Relaxed structures: Fm-3m Xe(110) on R-3m CuInO2(01-12)

3 cells of Xe(110) on 4 of CuInO2(01-12), with [001] along [01-1-1]; the film is strained by +1.6% and −0.5% in the plane and +0.5% along its normal. The learned potential PET-MAD placed the film on the substrate, for up to three pairs of terminations. DFT then relaxed up to 6 Å on each side of the interface, with the rest of the substrate held and the rest of the film rigid, and the same atoms of each slab alone.

The interface (Cu36In36O72Xe27), relaxed in r2SCAN+rVV10:
171
Lattice="0 6.0915 0 -13.1971 0 0 0 0 56" pbc="T T F"
O -9.898 0.641 6.587
O -6.599 0.641 6.587
O -3.299 0.641 6.587
O 0 0.641 6.587
In -11.548 1.771 7.188
In -8.248 1.771 7.188
In -4.949 1.771 7.188
In -1.65 1.771 7.188
Cu -9.897 5.005 7.184
Cu -6.598 5.005 7.184
Cu -3.299 5.005 7.184
Cu 0.001 5.005 7.184
O -9.897 3.211 7.611
O -6.598 3.211 7.611
O -3.299 3.211 7.611
O 0.001 3.211 7.611
O -11.548 1.597 9.336
O -8.248 1.597 9.336
O -4.949 1.597 9.336
O -1.65 1.597 9.336
In -9.898 2.924 9.799
In -6.599 2.924 9.799
In -3.3 2.924 9.799
In 0 2.924 9.799
Cu -11.545 5.954 9.899
Cu -8.246 5.954 9.899
Cu -4.947 5.954 9.899
Cu -1.647 5.954 9.899
O -11.548 4.205 10.393
O -8.248 4.205 10.393
O -4.949 4.205 10.393
O -1.65 4.205 10.393
O -9.898 2.47 11.946
O -6.599 2.47 11.946
O -3.299 2.47 11.946
O 0 2.47 11.946
Cu -9.898 0.731 12.519
Cu -6.599 0.731 12.519
Cu -3.299 0.731 12.519
Cu 0 0.731 12.519
In -11.547 3.776 12.519
In -8.248 3.776 12.519
In -4.949 3.776 12.519
In -1.65 3.776 12.519
O -9.898 5.083 13.091
O -6.599 5.083 13.091
O -3.299 5.083 13.091
O 0 5.083 13.091
O -11.547 3.364 14.66
O -8.248 3.364 14.66
O -4.949 3.364 14.66
O -1.65 3.364 14.66
Cu -11.547 1.624 15.233
Cu -8.248 1.624 15.233
Cu -4.949 1.624 15.233
Cu -1.65 1.624 15.233
In -9.898 4.67 15.233
In -6.599 4.67 15.233
In -3.299 4.67 15.233
In 0 4.67 15.233
O -11.547 5.976 15.805
O -8.248 5.976 15.805
O -4.949 5.976 15.805
O -1.65 5.976 15.805
O -9.898 4.257 17.374
O -6.599 4.257 17.374
O -3.299 4.257 17.374
O 0 4.257 17.374
Cu -9.898 2.518 17.947
Cu -6.599 2.518 17.947
Cu -3.299 2.518 17.947
Cu 0 2.518 17.947
In -11.547 5.563 17.947
In -8.248 5.563 17.947
In -4.949 5.563 17.947
In -1.65 5.563 17.947
O -9.898 0.778 18.52
O -6.599 0.778 18.52
O -3.299 0.778 18.52
O 0 0.778 18.52
O -11.547 5.151 20.088
O -8.248 5.151 20.088
O -4.949 5.151 20.088
O -1.65 5.151 20.088
In -9.898 0.365 20.661
In -6.599 0.365 20.661
In -3.299 0.365 20.661
In 0 0.365 20.661
Cu -11.547 3.411 20.661
Cu -8.248 3.411 20.661
Cu -4.949 3.411 20.661
Cu -1.65 3.411 20.661
O -11.547 1.672 21.233
O -8.248 1.672 21.233
O -4.949 1.672 21.233
O -1.65 1.672 21.233
O -9.898 6.044 22.802
O -6.599 6.044 22.802
O -3.299 6.044 22.802
O 0 6.044 22.802
In -11.547 1.259 23.375
In -8.248 1.259 23.375
In -4.949 1.259 23.375
In -1.65 1.259 23.375
Cu -9.898 4.304 23.375
Cu -6.599 4.304 23.375
Cu -3.299 4.304 23.375
Cu 0 4.304 23.375
O -9.898 2.565 23.947
O -6.599 2.565 23.947
O -3.299 2.565 23.947
O 0 2.565 23.947
O -11.547 0.838 25.514
O -8.249 0.838 25.513
O -4.95 0.841 25.508
O -1.649 0.841 25.509
Cu -11.546 5.181 26.024
Cu -8.249 5.182 26.025
Cu -4.949 5.188 26.022
Cu -1.649 5.187 26.022
In -9.898 2.123 26.096
In -6.599 2.126 26.091
In -3.3 2.128 26.087
In 0 2.126 26.091
O -11.546 3.446 26.587
O -8.251 3.446 26.587
O -4.951 3.45 26.573
O -1.649 3.45 26.574
O -9.898 1.808 28.292
O -6.594 1.803 28.277
O -3.3 1.801 28.266
O -0.007 1.805 28.279
Cu -9.897 0.014 28.721
Cu -6.578 0.004 28.693
Cu -3.299 0 28.676
Cu -0.028 0.007 28.701
In -11.549 3.246 28.724
In -8.248 3.244 28.724
In -4.948 3.239 28.706
In -1.652 3.24 28.707
O -9.898 4.382 29.333
O -6.593 4.377 29.321
O -3.3 4.376 29.314
O -0.008 4.378 29.324
Xe -12.035 1.637 31.751
Xe -7.752 1.646 31.758
Xe -3.27 1.681 31.854
Xe -9.907 4.694 33.819
Xe -5.53 4.706 33.801
Xe -1.075 4.721 33.781
Xe -7.705 1.649 36.083
Xe -12.102 1.67 36.07
Xe -3.312 1.654 36.097
Xe -9.911 4.697 38.231
Xe -5.512 4.697 38.231
Xe -1.113 4.697 38.231
Xe -12.111 1.652 40.406
Xe -7.712 1.652 40.406
Xe -3.313 1.652 40.406
Xe -9.911 4.697 42.58
Xe -5.512 4.697 42.58
Xe -1.113 4.697 42.58
Xe -12.128 1.632 44.824
Xe -7.729 1.632 44.824
Xe -3.33 1.632 44.824
Xe -9.906 4.677 47.019
Xe -5.507 4.677 47.019
Xe -1.108 4.677 47.019
Xe -12.11 1.649 49.302
Xe -7.712 1.649 49.302
Xe -3.312 1.649 49.302

The strained slab of Fm-3m Xe(110) alone (Xe27), relaxed in r2SCAN+rVV10:
27
Lattice="0 6.0915 0 -13.1971 0 0 0 0 32" pbc="T T F"
Xe -12.15 1.656 7.129
Xe -7.753 1.653 7.125
Xe -3.353 1.654 7.12
Xe -9.951 4.699 9.383
Xe -5.553 4.698 9.378
Xe -1.154 4.7 9.38
Xe -12.137 1.655 11.579
Xe -7.737 1.654 11.578
Xe -3.339 1.655 11.574
Xe -9.909 4.701 13.809
Xe -5.51 4.701 13.809
Xe -1.111 4.701 13.809
Xe -12.109 1.655 15.983
Xe -7.71 1.655 15.983
Xe -3.311 1.655 15.983
Xe -9.909 4.701 18.158
Xe -5.51 4.701 18.158
Xe -1.111 4.701 18.158
Xe -12.126 1.636 20.402
Xe -7.727 1.636 20.402
Xe -3.328 1.636 20.402
Xe -9.903 4.681 22.597
Xe -5.504 4.681 22.597
Xe -1.105 4.681 22.597
Xe -12.108 1.653 24.88
Xe -7.709 1.653 24.88
Xe -3.31 1.653 24.88
